Relaxed surfaces of Ga2SnZnN4 (Pmn21)

Miller indices refer to the conventional cell with roughly a = 6.5 Å, b = 5.7 Å, c = 5.3 Å. A slab's termination, or an adsorbate's site, needn't be the most stable one. Unless it was free, the lattice is the bulk crystal's, which may come from another functional.

A (110) slab with O added as an adsorbate (8 Ga, 16 N, 1 O, 4 Sn and 4 Zn atoms), relaxed in r2SCAN+rVV10 with the first 18 atoms held:
33
Lattice="5.3164 0 0 0 8.6383 0 0 0 22.2388" pbc="T T F"
N 0.679 1.771 5.897
Zn 2.57 1.696 6.12
N 3.411 8.61 6.228
Ga 5.21 0.202 6.477
N 0.763 5.005 7.067
Sn 0.052 3.114 7.268
N 3.299 3.098 7.415
Ga 2.561 4.826 7.396
N 0.622 7.959 8.034
Sn 2.686 8.009 8.014
N 3.415 6.129 8.425
Ga 0.035 6.152 8.408
Ga 2.681 2.444 9.226
N 0.731 2.523 9.187
Zn 0.024 0.653 9.485
N 3.295 0.627 9.557
N 0.637 5.558 10.181
Zn 2.682 5.532 10.254
Ga 0.034 3.729 10.529
N 3.395 3.657 10.558
N 0.761 0.043 11.282
Ga 2.686 8.613 11.271
Sn 0.044 6.813 11.744
N 3.297 6.852 11.712
N 0.652 3.102 12.34
N 3.428 1.23 12.519
Ga 0.088 1.311 12.49
Sn 2.724 3.161 12.484
Ga 2.586 6.03 13.307
N 0.782 6.217 13.524
O 4.148 0.713 13.727
Zn 5.263 4.495 13.66
N 3.372 4.451 13.881

A (110) slab with O added as an adsorbate (8 Ga, 16 N, 1 O, 4 Sn and 4 Zn atoms), relaxed in r2SCAN+rVV10 with the first 18 atoms held:
33
Lattice="5.3164 0 0 0 8.6383 0 0 0 22.2388" pbc="T T F"
N 0.679 1.771 5.897
Zn 2.57 1.696 6.12
N 3.411 8.61 6.228
Ga 5.21 0.202 6.477
N 0.763 5.005 7.067
Sn 0.052 3.114 7.268
N 3.299 3.098 7.415
Ga 2.561 4.826 7.396
N 0.622 7.959 8.034
Sn 2.686 8.009 8.014
N 3.415 6.129 8.425
Ga 0.035 6.152 8.408
Ga 2.681 2.444 9.226
N 0.731 2.523 9.187
Zn 0.024 0.653 9.485
N 3.295 0.627 9.557
N 0.637 5.558 10.181
Zn 2.682 5.532 10.254
Ga 0.012 3.741 10.517
N 3.375 3.662 10.576
N 0.77 0.042 11.313
Ga 2.705 0.04 11.323
Sn 0.053 6.796 11.732
N 3.308 6.872 11.694
Ga 5.231 1.356 12.326
N 0.623 3.09 12.284
Sn 2.688 3.036 12.51
N 3.441 1.165 12.676
Ga 2.587 6.1 13.275
N 0.777 6.204 13.514
N 3.434 4.512 13.834
Zn 0.197 4.379 13.85
O 2.309 3.692 14.52

A (110) slab with O added as an adsorbate (8 Ga, 16 N, 1 O, 4 Sn and 4 Zn atoms), relaxed in r2SCAN+rVV10 with the first 18 atoms held:
33
Lattice="5.3164 0 0 0 8.6383 0 0 0 22.2388" pbc="T T F"
N 0.679 1.771 5.897
Zn 2.57 1.696 6.12
N 3.411 8.61 6.228
Ga 5.21 0.202 6.477
N 0.763 5.005 7.067
Sn 0.052 3.114 7.268
N 3.299 3.098 7.415
Ga 2.561 4.826 7.396
N 0.622 7.959 8.034
Sn 2.686 8.009 8.014
N 3.415 6.129 8.425
Ga 0.035 6.152 8.408
Ga 2.681 2.444 9.226
N 0.731 2.523 9.187
Zn 0.024 0.653 9.485
N 3.295 0.627 9.557
N 0.637 5.558 10.181
Zn 2.682 5.532 10.254
Ga 0.031 3.741 10.525
N 3.395 3.673 10.542
Ga 2.69 0.037 11.33
N 0.752 0.051 11.324
Sn 0.043 6.795 11.73
N 3.295 6.861 11.715
N 0.62 3.097 12.317
Ga 5.218 1.362 12.358
Sn 2.702 3.074 12.445
N 3.414 1.187 12.665
Ga 2.598 6.071 13.32
N 0.773 6.203 13.496
Zn 0.309 4.393 13.95
N 2.961 4.348 14.094
O 4.046 3.915 14.863

A (110) slab with O added as an adsorbate (8 Ga, 16 N, 1 O, 4 Sn and 4 Zn atoms), relaxed in r2SCAN+rVV10 with the first 18 atoms held:
33
Lattice="5.3164 0 0 0 8.6383 0 0 0 22.2388" pbc="T T F"
N 0.679 1.771 5.897
Zn 2.57 1.696 6.12
N 3.411 8.61 6.228
Ga 5.21 0.202 6.477
N 0.763 5.005 7.067
Sn 0.052 3.114 7.268
N 3.299 3.098 7.415
Ga 2.561 4.826 7.396
N 0.622 7.959 8.034
Sn 2.686 8.009 8.014
N 3.415 6.129 8.425
Ga 0.035 6.152 8.408
Ga 2.681 2.444 9.226
N 0.731 2.523 9.187
Zn 0.024 0.653 9.485
N 3.295 0.627 9.557
N 0.637 5.558 10.181
Zn 2.682 5.532 10.254
N 3.402 3.669 10.548
Ga 0.004 3.76 10.472
Ga 2.685 0.025 11.322
N 0.753 8.63 11.32
N 3.254 6.847 11.71
Sn 5.312 6.768 11.732
N 0.822 2.945 12.083
Ga 5.264 1.238 12.457
Sn 2.845 3.052 12.498
N 3.439 1.133 12.669
Ga 2.494 5.989 13.251
O 0.45 2.791 13.597
N 0.709 6.248 13.553
N 3.257 4.444 13.89
Zn 5.137 4.641 14.008

A (110) slab with S added as an adsorbate (8 Ga, 16 N, 1 S, 4 Sn and 4 Zn atoms), relaxed in r2SCAN+rVV10 with the first 18 atoms held:
33
Lattice="5.3164 0 0 0 8.6383 0 0 0 22.2388" pbc="T T F"
N 0.679 1.771 5.897
Zn 2.57 1.696 6.12
N 3.411 8.61 6.228
Ga 5.21 0.202 6.477
N 0.763 5.005 7.067
Sn 0.052 3.114 7.268
N 3.299 3.098 7.415
Ga 2.561 4.826 7.396
N 0.622 7.959 8.034
Sn 2.686 8.009 8.014
N 3.415 6.129 8.425
Ga 0.035 6.152 8.408
Ga 2.681 2.444 9.226
N 0.731 2.523 9.187
Zn 0.024 0.653 9.485
N 3.295 0.627 9.557
N 0.637 5.558 10.181
Zn 2.682 5.532 10.254
Ga 0.012 3.714 10.527
N 3.383 3.674 10.538
N 0.747 0.09 11.322
Ga 2.688 0.073 11.331
Sn 0.023 6.85 11.641
N 3.26 6.882 11.661
N 0.623 3.072 12.354
Ga 5.201 1.289 12.504
Sn 2.701 3.147 12.468
N 3.363 1.245 12.671
N 0.775 6.289 13.542
Ga 2.837 6.286 13.492
Zn 5.245 4.461 13.593
N 3.345 4.511 13.804
S 4.964 7.413 14.436

A (110) slab with S added as an adsorbate (8 Ga, 16 N, 1 S, 4 Sn and 4 Zn atoms), relaxed in r2SCAN+rVV10 with the first 18 atoms held:
33
Lattice="5.3164 0 0 0 8.6383 0 0 0 22.2388" pbc="T T F"
N 0.679 1.771 5.897
Zn 2.57 1.696 6.12
N 3.411 8.61 6.228
Ga 5.21 0.202 6.477
N 0.763 5.005 7.067
Sn 0.052 3.114 7.268
N 3.299 3.098 7.415
Ga 2.561 4.826 7.396
N 0.622 7.959 8.034
Sn 2.686 8.009 8.014
N 3.415 6.129 8.425
Ga 0.035 6.152 8.408
Ga 2.681 2.444 9.226
N 0.731 2.523 9.187
Zn 0.024 0.653 9.485
N 3.295 0.627 9.557
N 0.637 5.558 10.181
Zn 2.682 5.532 10.254
Ga 0.029 3.742 10.526
N 3.386 3.667 10.572
N 0.766 0.04 11.315
Ga 2.701 0.028 11.328
Sn 0.045 6.79 11.737
N 3.297 6.85 11.716
Ga 5.247 1.366 12.338
N 0.627 3.108 12.295
Sn 2.692 3.035 12.472
N 3.449 1.17 12.66
Ga 2.553 6.058 13.276
N 0.748 6.181 13.509
N 3.352 4.433 13.908
Zn 0.158 4.366 14.02
S 2.176 3.696 15.153

A (110) slab (8 Ga, 16 N, 4 Sn and 4 Zn atoms), relaxed in r2SCAN+rVV10 with the first 18 atoms held:
32
Lattice="5.3164 0 0 0 8.6383 0 0 0 22.2388" pbc="T T F"
N 0.679 1.771 5.897
Zn 2.57 1.696 6.12
N 3.411 8.61 6.228
Ga 5.21 0.202 6.477
N 0.763 5.005 7.067
Sn 0.052 3.114 7.268
N 3.299 3.098 7.415
Ga 2.561 4.826 7.396
N 0.622 7.959 8.034
Sn 2.686 8.009 8.014
N 3.415 6.129 8.425
Ga 0.035 6.152 8.408
Ga 2.681 2.444 9.226
N 0.731 2.523 9.187
Zn 0.024 0.653 9.485
N 3.295 0.627 9.557
N 0.637 5.558 10.181
Zn 2.682 5.532 10.254
Ga 0.023 3.741 10.513
N 3.389 3.661 10.552
Ga 2.694 0.031 11.33
N 0.757 0.055 11.315
Sn 0.028 6.813 11.725
N 3.28 6.862 11.706
Ga 5.219 1.357 12.343
N 0.64 3.085 12.325
Sn 2.71 3.069 12.47
N 3.422 1.177 12.671
Ga 2.552 5.981 13.263
N 0.753 6.214 13.512
Zn 5.227 4.489 13.619
N 3.338 4.412 13.841

A (110) slab (8 Ga, 16 N, 4 Sn and 4 Zn atoms), relaxed in HSE06+D4 with the first 18 atoms held:
32
Lattice="5.3164 0 0 0 8.6383 0 0 0 22.2388" pbc="T T F"
N 0.679 1.771 5.897
Zn 2.57 1.696 6.12
N 3.411 8.61 6.228
Ga 5.21 0.202 6.477
N 0.763 5.005 7.067
Sn 0.052 3.114 7.268
N 3.299 3.098 7.415
Ga 2.561 4.826 7.396
N 0.622 7.959 8.034
Sn 2.686 8.009 8.014
N 3.415 6.129 8.425
Ga 0.035 6.152 8.408
Ga 2.681 2.444 9.226
N 0.731 2.523 9.187
Zn 0.024 0.653 9.485
N 3.295 0.627 9.557
N 0.637 5.558 10.181
Zn 2.682 5.532 10.254
Ga 0.024 3.744 10.502
N 3.392 3.66 10.542
N 0.757 0.045 11.308
Ga 2.691 0.028 11.319
Sn 0.028 6.814 11.703
N 3.292 6.868 11.692
Ga 5.219 1.358 12.314
N 0.651 3.076 12.299
Sn 2.71 3.065 12.438
N 3.424 1.188 12.64
Ga 2.554 5.975 13.228
N 0.758 6.206 13.469
Zn 5.233 4.479 13.596
N 3.337 4.405 13.792

A (110) slab with O added as an adsorbate (8 Ga, 16 N, 1 O, 4 Sn and 4 Zn atoms), relaxed in HSE06+D4 with the first 18 atoms held:
33
Lattice="5.3164 0 0 0 8.6383 0 0 0 22.2388" pbc="T T F"
N 0.679 1.771 5.897
Zn 2.57 1.696 6.12
N 3.411 8.61 6.228
Ga 5.21 0.202 6.477
N 0.763 5.005 7.067
Sn 0.052 3.114 7.268
N 3.299 3.098 7.415
Ga 2.561 4.826 7.396
N 0.622 7.959 8.034
Sn 2.686 8.009 8.014
N 3.415 6.129 8.425
Ga 0.035 6.152 8.408
Ga 2.681 2.444 9.226
N 0.731 2.523 9.187
Zn 0.024 0.653 9.485
N 3.295 0.627 9.557
N 0.637 5.558 10.181
Zn 2.682 5.532 10.254
Ga 0.034 3.732 10.517
N 3.398 3.657 10.544
N 0.764 0.031 11.277
Ga 2.685 8.611 11.261
Sn 0.043 6.813 11.721
N 3.309 6.858 11.698
N 0.664 3.09 12.312
Sn 2.723 3.151 12.447
N 3.426 1.234 12.5
Ga 0.08 1.311 12.456
Ga 2.586 6.019 13.268
N 0.787 6.203 13.477
Zn 5.267 4.48 13.639
O 4.138 0.741 13.695
N 3.369 4.441 13.824

A (110) slab with S added as an adsorbate (8 Ga, 16 N, 1 S, 4 Sn and 4 Zn atoms), relaxed in HSE06+D4 with the first 18 atoms held:
33
Lattice="5.3164 0 0 0 8.6383 0 0 0 22.2388" pbc="T T F"
N 0.679 1.771 5.897
Zn 2.57 1.696 6.12
N 3.411 8.61 6.228
Ga 5.21 0.202 6.477
N 0.763 5.005 7.067
Sn 0.052 3.114 7.268
N 3.299 3.098 7.415
Ga 2.561 4.826 7.396
N 0.622 7.959 8.034
Sn 2.686 8.009 8.014
N 3.415 6.129 8.425
Ga 0.035 6.152 8.408
Ga 2.681 2.444 9.226
N 0.731 2.523 9.187
Zn 0.024 0.653 9.485
N 3.295 0.627 9.557
N 0.637 5.558 10.181
Zn 2.682 5.532 10.254
Ga 0.013 3.719 10.515
N 3.387 3.672 10.528
N 0.751 0.078 11.313
Ga 2.689 0.068 11.319
Sn 0.02 6.853 11.62
N 3.273 6.886 11.642
N 0.636 3.065 12.328
Sn 2.703 3.137 12.436
Ga 5.203 1.295 12.459
N 3.373 1.25 12.639
Ga 2.837 6.268 13.449
N 0.774 6.284 13.497
Zn 5.251 4.452 13.572
N 3.346 4.499 13.754
S 4.963 7.387 14.393
